Relaxed structures from a DFT study of these cases:
- a 2-atom Ni cluster on α-cristobalite SiO2(101) with 4.9 single silanols per nm²
- a single Ni adatom on α-cristobalite SiO2(101) with 4.9 single silanols per nm²
- a 3-atom Ni cluster on α-cristobalite SiO2(101) with 4.9 single silanols per nm²
- a 4-atom Ni cluster on α-cristobalite SiO2(101) with 4.9 single silanols per nm²
- a 5-atom Ni cluster on α-cristobalite SiO2(101) with 4.9 single silanols per nm²
- a 6-atom Ni cluster on α-cristobalite SiO2(101) with 4.9 single silanols per nm²

They can include metastable forms and reference structures, such as a clean host or a free molecule. Learned potentials proposed many of the starting structures, and made any amorphous part.

A slab (H16Ni2O64Si32, net moment 2 μB), relaxed in r2SCAN+rVV10 with the first 40 atoms held:
114
Lattice="12.8567 0 0 -2.0524 12.6918 0 0 0 26.8" pbc="T T F"
H 7.08 2.814 2
H 3.353 5.987 2
H -0.375 9.16 2
H 8.755 12.333 2
H 1.73 0.184 2.474
H 10.859 3.357 2.474
H 7.132 6.53 2.474
H 3.405 9.703 2.474
O 5.86 1.102 3.332
O 2.133 4.275 3.332
O 11.262 7.448 3.332
O 7.535 10.621 3.332
Si 6.589 2.542 3.355
Si 2.862 5.715 3.355
Si -0.866 8.888 3.355
Si 8.264 12.061 3.355
Si 2.254 0.294 3.843
O 9.267 0.518 3.774
Si 11.383 3.467 3.843
O 5.539 3.691 3.774
Si 7.656 6.64 3.843
O 1.812 6.864 3.774
Si 3.929 9.813 3.843
O 10.941 10.037 3.774
O 0 2.816 3.898
O 9.129 5.989 3.898
O 5.402 9.162 3.898
O 1.675 12.335 3.898
Si 5.232 0.017 4.345
O 2.383 1.84 4.29
Si 1.505 3.19 4.345
O 11.512 5.013 4.29
Si 10.634 6.363 4.345
O 7.785 8.186 4.29
Si 6.907 9.536 4.345
O 4.058 11.359 4.29
O 7.806 2.578 4.414
O 4.078 5.75 4.414
O 0.351 8.923 4.414
O 9.48 12.096 4.414
Si 1.643 8.061 4.846
Si 9.107 1.721 4.856
O 10.41 2.674 4.863
Si 5.378 4.894 4.856
O 6.681 5.848 4.861
O 2.949 9.017 4.867
Si 10.782 11.238 4.852
O -0.773 12.193 4.865
O 5.238 0.662 5.821
O 1.543 3.836 5.82
O 10.708 7.021 5.808
O 6.876 10.149 5.844
O 1.381 7.46 6.317
O 8.937 1.174 6.372
O 5.206 4.332 6.36
O 10.608 10.663 6.354
O 0.175 2.116 7.236
O 9.269 5.323 7.179
Si 10.051 6.739 7.242
Si 4.638 0.43 7.292
Si 0.903 3.56 7.268
Si 6.321 9.921 7.347
O 1.868 11.673 7.344
O 5.519 8.529 7.427
O -0.152 4.726 7.626
O 9.025 7.932 7.581
O 3.594 1.601 7.661
O 5.34 11.151 7.747
Si 1.962 7.601 7.818
Si 9.469 1.391 7.891
Si 5.71 4.546 7.889
O 3.427 6.947 7.879
Si -1.713 10.84 7.873
O 10.934 0.76 8.098
O 7.193 3.934 8.09
O -0.234 10.223 8.061
O 2.111 9.163 8.216
O 9.583 2.953 8.284
Si 8.732 4.323 8.34
O 5.814 6.095 8.31
O -1.609 12.396 8.283
O 5.85 0.509 8.355
Si 12.485 1.095 8.375
O 2.069 3.612 8.387
O 11.204 6.755 8.374
Si 4.878 7.42 8.435
O 7.582 9.945 8.359
Si 1.315 10.55 8.363
Si 8.864 9.054 8.733
Si 3.391 2.77 8.77
O 4.689 3.722 8.839
Si -0.352 5.874 8.753
O 0.944 6.837 8.822
O 10.147 10.022 8.848
Si 5.105 12.36 8.788
O 8.438 0.631 8.882
O -0.164 1.78 9.837
O 8.935 5.085 9.775
O 4.687 7.947 9.931
O 1.601 11.171 9.856
H 8.706 7.242 10.056
H 0.725 1.719 10.21
O 3.023 2.131 10.222
H 9.816 5.004 10.166
O -0.731 5.197 10.183
O 8.7 8.212 10.151
O 4.734 11.829 10.312
H -0.309 4.363 10.413
H 5.38 8.486 10.425
H 3.808 11.558 10.421
H 1.326 10.627 10.6
H 3.681 1.596 10.671
Ni 6.05 10.607 11.163
Ni 7.294 8.906 11.443

A slab (H16Ni2O64Si32, net moment 2 μB), relaxed in r2SCAN+rVV10 with the first 40 atoms held:
114
Lattice="12.8567 0 0 -2.0524 12.6918 0 0 0 26.8" pbc="T T F"
H 7.08 2.814 2
H 3.353 5.987 2
H -0.375 9.16 2
H 8.755 12.333 2
H 1.73 0.184 2.474
H 10.859 3.357 2.474
H 7.132 6.53 2.474
H 3.405 9.703 2.474
O 5.86 1.102 3.332
O 2.133 4.275 3.332
O 11.262 7.448 3.332
O 7.535 10.621 3.332
Si 6.589 2.542 3.355
Si 2.862 5.715 3.355
Si -0.866 8.888 3.355
Si 8.264 12.061 3.355
Si 2.254 0.294 3.843
O 9.267 0.518 3.774
Si 11.383 3.467 3.843
O 5.539 3.691 3.774
Si 7.656 6.64 3.843
O 1.812 6.864 3.774
Si 3.929 9.813 3.843
O 10.941 10.037 3.774
O 0 2.816 3.898
O 9.129 5.989 3.898
O 5.402 9.162 3.898
O 1.675 12.335 3.898
Si 5.232 0.017 4.345
O 2.383 1.84 4.29
Si 1.505 3.19 4.345
O 11.512 5.013 4.29
Si 10.634 6.363 4.345
O 7.785 8.186 4.29
Si 6.907 9.536 4.345
O 4.058 11.359 4.29
O 7.806 2.578 4.414
O 4.078 5.75 4.414
O 0.351 8.923 4.414
O 9.48 12.096 4.414
Si 9.1 1.726 4.849
Si 5.374 4.89 4.85
Si 1.654 8.066 4.849
O 10.416 2.663 4.869
O 6.681 5.841 4.866
O 2.953 9.024 4.862
Si 10.78 11.236 4.855
O -0.777 12.195 4.865
O 5.275 0.655 5.823
O 1.5 3.818 5.835
O 10.69 6.961 5.841
O 6.949 10.172 5.826
O 5.139 4.298 6.332
O 1.487 7.481 6.34
O 8.841 1.22 6.365
O 10.592 10.665 6.357
O 9.34 5.192 7.24
O 5.604 8.396 7.211
O 1.806 11.623 7.2
Si 4.629 0.353 7.265
O 0.191 2.093 7.304
Si 0.923 3.55 7.317
Si 10.075 6.642 7.298
Si 6.33 9.841 7.275
O 3.596 1.529 7.641
O 9.006 7.808 7.639
O 5.273 11 7.658
Si 5.71 4.43 7.839
O -0.124 4.692 7.755
O 10.861 0.679 7.93
Si 9.37 1.294 7.884
O 7.192 3.784 7.908
Si 2.015 7.67 7.86
Si 11.095 10.79 7.893
O 3.49 7.047 8.056
O -0.267 10.223 8.078
Si 12.381 1.027 8.311
O 5.853 5.981 8.27
Si 5.039 7.375 8.347
O 2.134 9.233 8.254
Si 1.278 10.595 8.344
O -1.695 12.35 8.345
O 5.802 0.346 8.379
O 2.13 3.572 8.386
Si 8.67 4.239 8.37
O 11.223 6.68 8.43
O 7.51 9.861 8.379
O 9.529 2.823 8.474
O 8.39 0.44 8.834
Si 3.414 2.673 8.776
O 4.724 3.622 8.831
O 0.982 6.896 8.809
Si 8.801 8.959 8.761
O 10.087 9.942 8.827
Si 5.044 12.154 8.769
Si -0.279 5.889 8.861
O 12.294 1.712 9.814
O 8.69 5.043 9.772
O 5.241 8.073 9.805
O 1.468 11.303 9.8
O 3.064 1.986 10.204
H 6.129 8.003 10.181
O 8.446 8.257 10.184
H 2.348 11.223 10.191
O 4.682 11.482 10.204
H 0.246 1.914 10.302
H 8.735 7.341 10.289
H 3.372 1.086 10.351
Ni 10.733 2.884 10.375
O -0.323 5.358 10.374
H 5.061 10.618 10.396
H 9.168 4.57 10.528
H 11.81 4.783 10.718
Ni 10.184 3.652 12.25

A slab (H16Ni2O64Si32, net moment 2 μB), relaxed in r2SCAN+rVV10 with the first 40 atoms held:
114
Lattice="12.8567 0 0 -2.0524 12.6918 0 0 0 26.8" pbc="T T F"
H 7.08 2.814 2
H 3.353 5.987 2
H -0.375 9.16 2
H 8.755 12.333 2
H 1.73 0.184 2.474
H 10.859 3.357 2.474
H 7.132 6.53 2.474
H 3.405 9.703 2.474
O 5.86 1.102 3.332
O 2.133 4.275 3.332
O 11.262 7.448 3.332
O 7.535 10.621 3.332
Si 6.589 2.542 3.355
Si 2.862 5.715 3.355
Si -0.866 8.888 3.355
Si 8.264 12.061 3.355
Si 2.254 0.294 3.843
O 9.267 0.518 3.774
Si 11.383 3.467 3.843
O 5.539 3.691 3.774
Si 7.656 6.64 3.843
O 1.812 6.864 3.774
Si 3.929 9.813 3.843
O 10.941 10.037 3.774
O 0 2.816 3.898
O 9.129 5.989 3.898
O 5.402 9.162 3.898
O 1.675 12.335 3.898
Si 5.232 0.017 4.345
O 2.383 1.84 4.29
Si 1.505 3.19 4.345
O 11.512 5.013 4.29
Si 10.634 6.363 4.345
O 7.785 8.186 4.29
Si 6.907 9.536 4.345
O 4.058 11.359 4.29
O 7.806 2.578 4.414
O 4.078 5.75 4.414
O 0.351 8.923 4.414
O 9.48 12.096 4.414
Si 1.653 8.066 4.849
Si 9.104 1.721 4.856
O 10.411 2.671 4.864
Si 5.374 4.891 4.851
O 6.679 5.843 4.864
O 2.953 9.023 4.863
Si 10.78 11.239 4.858
O -0.775 12.194 4.863
O 5.251 0.659 5.823
O 1.528 3.833 5.821
O 10.677 6.984 5.832
O 6.926 10.169 5.829
O 5.135 4.313 6.339
O 1.473 7.488 6.347
O 8.904 1.173 6.363
O 10.594 10.688 6.369
O 0.092 2.155 7.24
O 9.175 5.339 7.227
O 1.731 11.691 7.231
Si 4.576 0.411 7.261
Si 0.867 3.581 7.262
Si 9.99 6.734 7.268
O 5.486 8.5 7.254
Si 6.269 9.919 7.277
O 3.558 1.616 7.602
O -0.165 4.777 7.596
O 8.995 7.964 7.579
O 5.255 11.128 7.622
Si 9.361 1.384 7.904
Si 5.649 4.498 7.863
Si 1.951 7.712 7.878
Si 11.053 10.873 7.913
O 7.116 3.86 8.022
O 10.84 0.771 8.127
O 3.415 7.096 8.143
O 5.783 6.061 8.248
O 2.056 9.277 8.249
O -0.325 10.283 8.16
O 9.492 2.945 8.305
O -1.708 12.439 8.322
O 5.733 0.419 8.389
Si 12.382 1.129 8.36
O 2.023 3.612 8.385
Si 8.628 4.318 8.373
O 11.144 6.73 8.411
Si 4.969 7.448 8.383
O 7.432 9.928 8.402
Si 1.227 10.654 8.378
Si 3.335 2.739 8.75
Si -0.358 5.911 8.727
O 8.321 0.576 8.84
O 4.614 3.721 8.838
O 0.882 6.936 8.816
Si 8.75 9.055 8.752
Si 5.007 12.262 8.754
O 10.01 10.068 8.851
O -0.291 1.87 9.826
O 8.769 5.087 9.789
O 1.47 11.334 9.838
O 5.2 8.108 9.853
O -0.492 5.069 10.131
O 8.424 8.281 10.145
H 0.615 1.956 10.164
O 2.948 2.026 10.161
H 8.684 7.351 10.206
H 6.103 8.061 10.195
H 2.379 11.298 10.169
O 4.64 11.56 10.176
H 3.335 1.167 10.36
H 5.09 10.742 10.409
H 9.245 4.571 10.528
Ni 11.245 3.273 10.628
H -0.772 5.513 10.939
Ni 9.871 3.358 12.222

A slab (H16Ni2O64Si32, net moment 2 μB), relaxed in r2SCAN+rVV10 with the first 40 atoms held:
114
Lattice="12.8567 0 0 -2.0524 12.6918 0 0 0 26.8" pbc="T T F"
H 7.08 2.814 2
H 3.353 5.987 2
H -0.375 9.16 2
H 8.755 12.333 2
H 1.73 0.184 2.474
H 10.859 3.357 2.474
H 7.132 6.53 2.474
H 3.405 9.703 2.474
O 5.86 1.102 3.332
O 2.133 4.275 3.332
O 11.262 7.448 3.332
O 7.535 10.621 3.332
Si 6.589 2.542 3.355
Si 2.862 5.715 3.355
Si -0.866 8.888 3.355
Si 8.264 12.061 3.355
Si 2.254 0.294 3.843
O 9.267 0.518 3.774
Si 11.383 3.467 3.843
O 5.539 3.691 3.774
Si 7.656 6.64 3.843
O 1.812 6.864 3.774
Si 3.929 9.813 3.843
O 10.941 10.037 3.774
O 0 2.816 3.898
O 9.129 5.989 3.898
O 5.402 9.162 3.898
O 1.675 12.335 3.898
Si 5.232 0.017 4.345
O 2.383 1.84 4.29
Si 1.505 3.19 4.345
O 11.512 5.013 4.29
Si 10.634 6.363 4.345
O 7.785 8.186 4.29
Si 6.907 9.536 4.345
O 4.058 11.359 4.29
O 7.806 2.578 4.414
O 4.078 5.75 4.414
O 0.351 8.923 4.414
O 9.48 12.096 4.414
Si 10.784 11.242 4.844
Si 9.104 1.719 4.859
O 10.407 2.675 4.865
Si 5.378 4.893 4.86
O 6.684 5.844 4.863
Si 1.643 8.062 4.853
O 2.951 9.013 4.865
O -0.775 12.199 4.863
O 5.254 0.65 5.829
O 1.531 3.838 5.819
O 10.649 7.004 5.823
O 6.969 10.137 5.842
O 1.359 7.494 6.336
O 10.61 10.67 6.342
O 8.911 1.174 6.372
O 5.202 4.332 6.367
O 0.022 2.198 7.206
Si 0.841 3.595 7.249
O 5.427 8.511 7.219
O 1.752 11.675 7.248
Si 4.596 0.397 7.277
O 9.195 5.344 7.254
Si 9.986 6.763 7.261
Si 6.261 9.886 7.271
O 3.585 1.611 7.618
O -0.172 4.807 7.58
O 8.971 7.967 7.606
O 5.29 11.145 7.554
Si 9.358 1.356 7.92
Si 5.608 4.589 7.918
Si 1.891 7.672 7.857
Si 11.082 10.926 7.868
O 3.349 7.022 7.966
O 10.843 0.782 8.169
O 7.09 3.998 8.221
O 2.027 9.233 8.248
O -0.324 10.298 8.161
O -1.666 12.493 8.226
O 9.441 2.927 8.326
O 5.705 6.146 8.292
O 5.758 0.393 8.403
Si 12.394 1.166 8.364
O 1.986 3.581 8.387
Si 8.644 4.32 8.381
O 11.139 6.789 8.387
Si 4.835 7.527 8.394
O 7.398 9.864 8.443
Si 1.238 10.63 8.385
Si -0.407 5.912 8.739
Si 8.793 9.108 8.729
Si 5.023 12.202 8.749
Si 3.321 2.74 8.75
O 4.568 3.761 8.841
O 9.989 10.182 8.797
O 8.324 0.544 8.861
O 0.865 6.895 8.85
O -0.211 1.857 9.82
O 4.881 8.278 9.798
O 8.956 5.05 9.852
O 1.485 11.298 9.85
H 0.701 1.819 10.145
H 9.905 5.078 10.083
O -0.833 5.163 10.129
H 4.876 10.428 10.111
O 4.707 11.387 10.118
O 2.958 2.025 10.168
O 8.82 8.303 10.174
H 2.388 11.232 10.191
H -0.45 4.296 10.308
H 3.369 1.176 10.362
Ni 7.887 6.473 10.818
Ni 5.981 7.449 11.007
H 8.616 8.829 10.956
H 6.921 6.816 12.099

A slab (H16Ni2O64Si32, net moment 2 μB), relaxed in PBEsol with the first 40 atoms held:
114
Lattice="12.8567 0 0 -2.0524 12.6918 0 0 0 26.8" pbc="T T F"
H 7.08 2.814 2
H 3.353 5.987 2
H -0.375 9.16 2
H 8.755 12.333 2
H 1.73 0.184 2.474
H 10.859 3.357 2.474
H 7.132 6.53 2.474
H 3.405 9.703 2.474
O 5.86 1.102 3.332
O 2.133 4.275 3.332
O 11.262 7.448 3.332
O 7.535 10.621 3.332
Si 6.589 2.542 3.355
Si 2.862 5.715 3.355
Si -0.866 8.888 3.355
Si 8.264 12.061 3.355
Si 2.254 0.294 3.843
O 9.267 0.518 3.774
Si 11.383 3.467 3.843
O 5.539 3.691 3.774
Si 7.656 6.64 3.843
O 1.812 6.864 3.774
Si 3.929 9.813 3.843
O 10.941 10.037 3.774
O 0 2.816 3.898
O 9.129 5.989 3.898
O 5.402 9.162 3.898
O 1.675 12.335 3.898
Si 5.232 0.017 4.345
O 2.383 1.84 4.29
Si 1.505 3.19 4.345
O 11.512 5.013 4.29
Si 10.634 6.363 4.345
O 7.785 8.186 4.29
Si 6.907 9.536 4.345
O 4.058 11.359 4.29
O 7.806 2.578 4.414
O 4.078 5.75 4.414
O 0.351 8.923 4.414
O 9.48 12.096 4.414
Si 9.11 1.721 4.874
O 10.418 2.674 4.88
Si 5.38 4.893 4.871
O 6.687 5.85 4.878
Si 1.645 8.059 4.86
O 2.955 9.017 4.884
Si 10.786 11.236 4.869
O -0.766 12.196 4.882
O 5.234 0.659 5.832
O 1.548 3.84 5.826
O 10.71 7.022 5.816
O 6.87 10.139 5.857
O 1.365 7.463 6.34
O 8.942 1.196 6.409
O 5.211 4.342 6.391
O 10.625 10.679 6.39
O 0.175 2.101 7.243
O 9.249 5.321 7.186
Si 4.638 0.431 7.313
Si 0.895 3.557 7.273
Si 10.039 6.741 7.252
Si 6.31 9.919 7.369
O 1.876 11.664 7.385
O 5.485 8.535 7.462
O -0.182 4.718 7.614
O 9.008 7.941 7.582
O 3.577 1.6 7.676
O 5.333 11.169 7.753
Si 9.456 1.414 7.945
Si 5.692 4.564 7.936
O 3.404 6.926 7.916
Si 1.937 7.587 7.855
Si -1.724 10.855 7.929
O 10.926 0.789 8.181
O 7.179 3.956 8.174
O -0.239 10.246 8.159
O 2.095 9.147 8.277
O 5.852 0.538 8.378
Si 12.485 1.126 8.433
O 9.57 2.977 8.363
O 2.058 3.638 8.403
Si 8.724 4.359 8.395
O 5.795 6.112 8.377
O 11.191 6.767 8.395
O 7.576 9.951 8.385
Si 1.324 10.555 8.427
O -1.627 12.41 8.369
Si 4.845 7.436 8.495
Si 3.368 2.769 8.793
Si -0.382 5.847 8.77
Si 8.85 9.039 8.769
Si 5.096 12.358 8.824
O 8.43 0.639 8.943
O 4.672 3.722 8.885
O 0.921 6.81 8.866
O 10.138 10.014 8.897
O 8.974 5.167 9.811
O -0.123 1.865 9.874
O 1.678 11.172 9.924
O 4.627 7.967 9.992
H 9.895 5.088 10.149
H 8.723 7.173 10.065
H 0.805 1.838 10.192
O 2.95 2.125 10.242
O -0.797 5.127 10.181
O 8.707 8.16 10.177
H -0.471 4.216 10.317
O 4.66 11.816 10.339
H 3.713 11.539 10.375
H 5.331 8.542 10.476
H 3.555 1.486 10.651
H 1.414 10.612 10.673
Ni 5.98 10.596 11.169
Ni 7.242 8.931 11.304

A slab (H16Ni2O64Si32, net moment 2 μB), relaxed in rev-vdW-DF2 with the first 40 atoms held:
114
Lattice="12.8567 0 0 -2.0524 12.6918 0 0 0 26.8" pbc="T T F"
H 7.08 2.814 2
H 3.353 5.987 2
H -0.375 9.16 2
H 8.755 12.333 2
H 1.73 0.184 2.474
H 10.859 3.357 2.474
H 7.132 6.53 2.474
H 3.405 9.703 2.474
O 5.86 1.102 3.332
O 2.133 4.275 3.332
O 11.262 7.448 3.332
O 7.535 10.621 3.332
Si 6.589 2.542 3.355
Si 2.862 5.715 3.355
Si -0.866 8.888 3.355
Si 8.264 12.061 3.355
Si 2.254 0.294 3.843
O 9.267 0.518 3.774
Si 11.383 3.467 3.843
O 5.539 3.691 3.774
Si 7.656 6.64 3.843
O 1.812 6.864 3.774
Si 3.929 9.813 3.843
O 10.941 10.037 3.774
O 0 2.816 3.898
O 9.129 5.989 3.898
O 5.402 9.162 3.898
O 1.675 12.335 3.898
Si 5.232 0.017 4.345
O 2.383 1.84 4.29
Si 1.505 3.19 4.345
O 11.512 5.013 4.29
Si 10.634 6.363 4.345
O 7.785 8.186 4.29
Si 6.907 9.536 4.345
O 4.058 11.359 4.29
O 7.806 2.578 4.414
O 4.078 5.75 4.414
O 0.351 8.923 4.414
O 9.48 12.096 4.414
Si 9.108 1.717 4.877
O 10.418 2.674 4.891
Si 5.379 4.89 4.876
O 6.689 5.85 4.889
Si 1.644 8.057 4.866
O 2.957 9.017 4.894
Si 10.783 11.234 4.872
O -0.764 12.194 4.892
O 5.238 0.669 5.832
O 1.546 3.845 5.83
O 10.707 7.028 5.819
O 6.881 10.155 5.857
O 1.364 7.446 6.342
O 8.927 1.161 6.401
O 5.199 4.316 6.388
O 10.599 10.653 6.382
O 9.271 5.309 7.204
Si 4.631 0.432 7.311
O 0.178 2.1 7.252
Si 0.896 3.561 7.283
Si 10.045 6.742 7.262
O 5.511 8.515 7.436
Si 6.312 9.92 7.366
O 1.873 11.658 7.37
O -0.183 4.722 7.635
O 8.997 7.932 7.6
O 3.563 1.597 7.679
Si 1.965 7.575 7.85
O 5.311 11.149 7.767
Si 9.476 1.37 7.928
Si 5.717 4.526 7.925
O 3.432 6.898 7.895
Si -1.709 10.824 7.91
O 10.944 0.714 8.127
O 7.202 3.891 8.125
O -0.228 10.178 8.091
O 9.619 2.938 8.331
O 2.143 9.142 8.256
O -1.571 12.385 8.334
O 5.843 0.536 8.389
Si 12.497 1.081 8.414
O 2.061 3.637 8.419
Si 8.744 4.307 8.383
O 5.843 6.082 8.355
O 11.201 6.78 8.406
O 7.562 9.952 8.411
Si 1.325 10.53 8.4
Si 4.881 7.402 8.465
Si 3.374 2.765 8.808
Si -0.368 5.862 8.789
Si 8.849 9.044 8.781
Si 5.089 12.356 8.831
O 8.443 0.616 8.939
O 4.691 3.707 8.893
O 0.948 6.816 8.876
O 10.144 10.015 8.9
O 8.941 5.079 9.827
O -0.163 1.788 9.881
O 1.61 11.157 9.908
O 4.659 7.938 9.966
H 8.702 7.209 10.113
H 9.837 5 10.215
O -0.772 5.164 10.217
O 8.696 8.191 10.205
H 0.739 1.733 10.254
O 2.977 2.117 10.264
H -0.39 4.289 10.41
H 3.765 11.522 10.44
O 4.7 11.817 10.36
H 5.357 8.461 10.482
H 3.62 1.542 10.705
H 1.325 10.604 10.655
Ni 6.037 10.644 11.328
Ni 7.255 8.925 11.481

A slab (H16Ni2O64Si32, net moment 2 μB), relaxed in PBEsol with the first 40 atoms held:
114
Lattice="12.8567 0 0 -2.0524 12.6918 0 0 0 26.8" pbc="T T F"
H 7.08 2.814 2
H 3.353 5.987 2
H -0.375 9.16 2
H 8.755 12.333 2
H 1.73 0.184 2.474
H 10.859 3.357 2.474
H 7.132 6.53 2.474
H 3.405 9.703 2.474
O 5.86 1.102 3.332
O 2.133 4.275 3.332
O 11.262 7.448 3.332
O 7.535 10.621 3.332
Si 6.589 2.542 3.355
Si 2.862 5.715 3.355
Si -0.866 8.888 3.355
Si 8.264 12.061 3.355
Si 2.254 0.294 3.843
O 9.267 0.518 3.774
Si 11.383 3.467 3.843
O 5.539 3.691 3.774
Si 7.656 6.64 3.843
O 1.812 6.864 3.774
Si 3.929 9.813 3.843
O 10.941 10.037 3.774
O 0 2.816 3.898
O 9.129 5.989 3.898
O 5.402 9.162 3.898
O 1.675 12.335 3.898
Si 5.232 0.017 4.345
O 2.383 1.84 4.29
Si 1.505 3.19 4.345
O 11.512 5.013 4.29
Si 10.634 6.363 4.345
O 7.785 8.186 4.29
Si 6.907 9.536 4.345
O 4.058 11.359 4.29
O 7.806 2.578 4.414
O 4.078 5.75 4.414
O 0.351 8.923 4.414
O 9.48 12.096 4.414
Si 9.101 1.726 4.865
O 10.423 2.662 4.886
Si 5.376 4.89 4.864
O 6.688 5.842 4.882
Si 1.658 8.066 4.862
O 2.96 9.027 4.877
Si 10.782 11.234 4.872
O -0.771 12.196 4.882
O 5.281 0.655 5.83
O 6.955 10.178 5.83
O 1.495 3.8 5.855
O 10.696 6.947 5.855
O 8.824 1.247 6.398
O 5.137 4.316 6.36
O 1.5 7.501 6.37
O 10.596 10.678 6.391
O 5.592 8.396 7.217
O 1.761 11.637 7.201
Si 4.606 0.362 7.267
O 0.145 2.104 7.35
Si 0.906 3.554 7.345
O 9.33 5.185 7.28
Si 10.072 6.64 7.317
Si 6.323 9.846 7.279
O 3.577 1.556 7.618
O 8.992 7.816 7.623
O 5.255 11.012 7.641
O -0.128 4.725 7.766
Si 9.324 1.308 7.937
Si 5.685 4.45 7.885
Si 2.004 7.707 7.905
Si 11.065 10.801 7.948
O 10.813 0.676 7.995
O 7.17 3.797 7.978
O 3.481 7.088 8.147
O -0.29 10.253 8.178
O 5.836 6 8.339
O 2.123 9.273 8.312
O 5.767 0.352 8.403
Si 12.333 1.045 8.371
O 2.101 3.567 8.438
Si 8.649 4.27 8.445
Si 5.041 7.413 8.403
O 7.498 9.882 8.397
Si 1.264 10.641 8.397
O -1.743 12.362 8.423
O 11.208 6.698 8.467
O 9.494 2.832 8.569
Si 3.396 2.659 8.803
Si 8.772 8.941 8.775
Si 5.003 12.137 8.785
O 8.339 0.444 8.888
O 4.692 3.637 8.878
Si -0.286 5.904 8.902
O 0.964 6.931 8.854
O 10.062 9.93 8.881
O 8.66 5.105 9.84
O 5.294 8.153 9.844
O 1.506 11.389 9.837
O 12.232 1.738 9.883
O 3.079 1.917 10.217
H 8.595 7.231 10.205
H 6.227 8.113 10.156
O 8.364 8.187 10.169
H 2.428 11.328 10.171
O 4.617 11.407 10.196
H 3.3 0.966 10.263
H 4.918 10.482 10.296
H 0.199 1.975 10.351
Ni 10.698 2.925 10.417
O -0.318 5.366 10.418
H 9.203 4.644 10.591
H 11.775 4.805 10.757
Ni 10.245 3.871 12.222

A slab (H16Ni2O64Si32, net moment 2 μB), relaxed in rev-vdW-DF2 with the first 40 atoms held:
114
Lattice="12.8567 0 0 -2.0524 12.6918 0 0 0 26.8" pbc="T T F"
H 7.08 2.814 2
H 3.353 5.987 2
H -0.375 9.16 2
H 8.755 12.333 2
H 1.73 0.184 2.474
H 10.859 3.357 2.474
H 7.132 6.53 2.474
H 3.405 9.703 2.474
O 5.86 1.102 3.332
O 2.133 4.275 3.332
O 11.262 7.448 3.332
O 7.535 10.621 3.332
Si 6.589 2.542 3.355
Si 2.862 5.715 3.355
Si -0.866 8.888 3.355
Si 8.264 12.061 3.355
Si 2.254 0.294 3.843
O 9.267 0.518 3.774
Si 11.383 3.467 3.843
O 5.539 3.691 3.774
Si 7.656 6.64 3.843
O 1.812 6.864 3.774
Si 3.929 9.813 3.843
O 10.941 10.037 3.774
O 0 2.816 3.898
O 9.129 5.989 3.898
O 5.402 9.162 3.898
O 1.675 12.335 3.898
Si 5.232 0.017 4.345
O 2.383 1.84 4.29
Si 1.505 3.19 4.345
O 11.512 5.013 4.29
Si 10.634 6.363 4.345
O 7.785 8.186 4.29
Si 6.907 9.536 4.345
O 4.058 11.359 4.29
O 7.806 2.578 4.414
O 4.078 5.75 4.414
O 0.351 8.923 4.414
O 9.48 12.096 4.414
Si 9.106 1.716 4.873
O 10.418 2.672 4.893
Si 5.375 4.887 4.874
O 6.688 5.843 4.891
Si 1.655 8.064 4.867
O 2.961 9.027 4.888
Si 10.78 11.232 4.87
O -0.77 12.197 4.891
O 5.271 0.674 5.829
O 1.48 3.84 5.84
O 10.675 6.98 5.848
O 6.942 10.185 5.833
O 8.906 1.136 6.383
O 5.126 4.314 6.377
O 1.477 7.484 6.37
O 10.58 10.634 6.371
O 1.721 11.694 7.219
Si 4.578 0.417 7.267
O 0.068 2.187 7.335
Si 0.845 3.632 7.317
O 9.197 5.315 7.281
Si 10.005 6.732 7.304
O 5.536 8.457 7.252
Si 6.279 9.908 7.284
O 3.548 1.627 7.596
O 8.97 7.955 7.601
O 5.218 11.095 7.616
O -0.179 4.822 7.714
Si 9.367 1.324 7.935
Si 5.66 4.475 7.912
Si 1.982 7.722 7.904
Si 11.082 10.821 7.912
O 7.131 3.811 8.046
O -0.294 10.208 8.147
O 10.852 0.692 8.184
O 3.445 7.067 8.153
O 5.823 6.037 8.335
O 2.15 9.301 8.26
O -1.638 12.407 8.273
O 5.731 0.421 8.419
Si 12.405 1.071 8.388
O 9.517 2.887 8.356
O 2.041 3.653 8.415
Si 8.649 4.27 8.412
Si 4.999 7.436 8.416
O 7.441 9.965 8.424
Si 1.251 10.645 8.384
O 11.136 6.775 8.47
Si 3.324 2.728 8.779
Si 8.747 9.057 8.781
Si 4.986 12.213 8.782
O 8.325 0.516 8.887
O 4.634 3.685 8.906
Si -0.351 5.977 8.878
O 0.904 7.009 8.868
O 10.035 10.054 8.891
O -0.236 1.673 9.941
O 8.786 5.007 9.862
O 5.219 8.157 9.877
O 1.454 11.358 9.851
H 0.699 1.823 10.218
O 2.884 1.96 10.165
H 6.132 8.104 10.227
O 8.375 8.304 10.19
H 2.361 11.298 10.214
O 4.612 11.472 10.197
H 3.24 1.062 10.306
H 8.737 7.406 10.317
H 4.944 10.563 10.322
O -0.387 5.407 10.388
H 9.226 4.485 10.597
H 11.78 4.778 10.716
Ni 11.232 2.59 11.021
Ni 10.128 3.658 12.453
